Relaxed crystal structures

NaLuMo2O8 (I-4), relaxed in r2SCAN:
{"group": "I-4", "cell": {"a": 5.133, "c": 11.151}, "sites": [["Na", "2a", 0, 0, 0], ["Lu", "2c", 0, 0.5, 0.25], ["Mo", "2b", 0, 0, 0.5], ["Mo", "2d", 0, 0.5, 0.75], ["O", "8g", 0.1477, 0.2454, 0.4102], ["O", "8g", 0.1663, 0.747, 0.8314]]}

KLaMo2O8 (I-4), relaxed in r2SCAN:
{"group": "I-4", "cell": {"a": 5.442, "c": 11.985}, "sites": [["K", "2a", 0, 0, 0], ["La", "2c", 0, 0.5, 0.25], ["Mo", "2b", 0, 0, 0.5], ["Mo", "2d", 0, 0.5, 0.75], ["O", "8g", 0.124, 0.2354, 0.4143], ["O", "8g", 0.1516, 0.7331, 0.827]]}

LiLuMo2O8 (P2), relaxed in r2SCAN:
{"group": "P2", "cell": {"a": 4.926, "b": 5.887, "c": 4.942, "beta": 90.11}, "sites": [["Lu", "1c", 0.5, 0.69, 0], ["Li", "1d", 0.5, 0.2688, 0.5], ["Mo", "1a", 0, 0.21, 0], ["Mo", "1b", 0, 0.8414, 0.5], ["O", "2e", 0.2176, 0.9174, 0.1972], ["O", "2e", 0.7975, 0.1175, 0.2991], ["O", "2e", 0.2467, 0.3919, 0.1462], ["O", "2e", 0.7604, 0.6533, 0.3554]]}

NaLuMo2O8 (P2), relaxed in r2SCAN:
{"group": "P2", "cell": {"a": 5.035, "b": 5.82, "c": 5.055, "beta": 91.59}, "sites": [["Lu", "1c", 0.5, 0.69, 0], ["Na", "1d", 0.5, 0.2824, 0.5], ["Mo", "1a", 0, 0.1931, 0], ["Mo", "1b", 0, 0.8191, 0.5], ["O", "2e", 0.2236, 0.898, 0.2139], ["O", "2e", 0.8088, 0.0894, 0.2844], ["O", "2e", 0.2434, 0.3835, 0.1313], ["O", "2e", 0.7631, 0.6306, 0.3509]]}

KYMo2O8 (P422), relaxed in r2SCAN:
{"group": "P422", "cell": {"a": 5.745, "c": 4.909}, "sites": [["Y", "1a", 0, 0, 0], ["K", "1c", 0.5, 0.5, 0], ["Mo", "2f", 0.5, 0, 0.5], ["O", "8p", 0.316, 0.1534, 0.2699]]}

NaYMo2O8 (P422), relaxed in r2SCAN:
{"group": "P422", "cell": {"a": 5.517, "c": 4.91}, "sites": [["Y", "1a", 0, 0, 0], ["Na", "1c", 0.5, 0.5, 0], ["Mo", "2f", 0.5, 0, 0.5], ["O", "8p", 0.3173, 0.1673, 0.2666]]}

NaLuCr2O8 (I-4), relaxed in r2SCAN:
{"group": "I-4", "cell": {"a": 4.959, "c": 11.317}, "sites": [["Na", "2a", 0, 0, 0], ["Lu", "2c", 0, 0.5, 0.25], ["Cr", "2b", 0, 0, 0.5], ["Cr", "2d", 0, 0.5, 0.75], ["O", "8g", 0.1201, 0.2449, 0.4169], ["O", "8g", 0.1393, 0.7485, 0.8248]]}

NaLaCr2O8 (I-4), relaxed in r2SCAN:
{"group": "I-4", "cell": {"a": 5.141, "c": 11.843}, "sites": [["Na", "2a", 0, 0, 0], ["La", "2c", 0, 0.5, 0.25], ["Cr", "2b", 0, 0, 0.5], ["Cr", "2d", 0, 0.5, 0.75], ["O", "8g", 0.1134, 0.2375, 0.4213], ["O", "8g", 0.1146, 0.743, 0.8253]]}

LiLuCr2O8 (I-4), relaxed in r2SCAN:
{"group": "I-4", "cell": {"a": 4.912, "c": 11.116}, "sites": [["Li", "2a", 0, 0, 0], ["Lu", "2c", 0, 0.5, 0.25], ["Cr", "2b", 0, 0, 0.5], ["Cr", "2d", 0, 0.5, 0.75], ["O", "8g", 0.1296, 0.2466, 0.4175], ["O", "8g", 0.1376, 0.7511, 0.8274]]}

KLuCr2O8 (I-4), relaxed in r2SCAN:
{"group": "I-4", "cell": {"a": 5.056, "c": 11.758}, "sites": [["K", "2a", 0, 0, 0], ["Lu", "2c", 0, 0.5, 0.25], ["Cr", "2b", 0, 0, 0.5], ["Cr", "2d", 0, 0.5, 0.75], ["O", "8g", 0.0989, 0.2435, 0.417], ["O", "8g", 0.1448, 0.7431, 0.8192]]}

NaLuCr2O8 (I-4m2), relaxed in r2SCAN:
{"group": "I-4m2", "cell": {"a": 7.074, "c": 6.111}, "sites": [["Na", "2a", 0, 0, 0], ["Lu", "2c", 0, 0.5, 0.25], ["Cr", "2b", 0, 0, 0.5], ["Cr", "2d", 0, 0.5, 0.75], ["O", "8i", 0, 0.1888, 0.3442], ["O", "8i", 0, 0.3209, 0.9201]]}
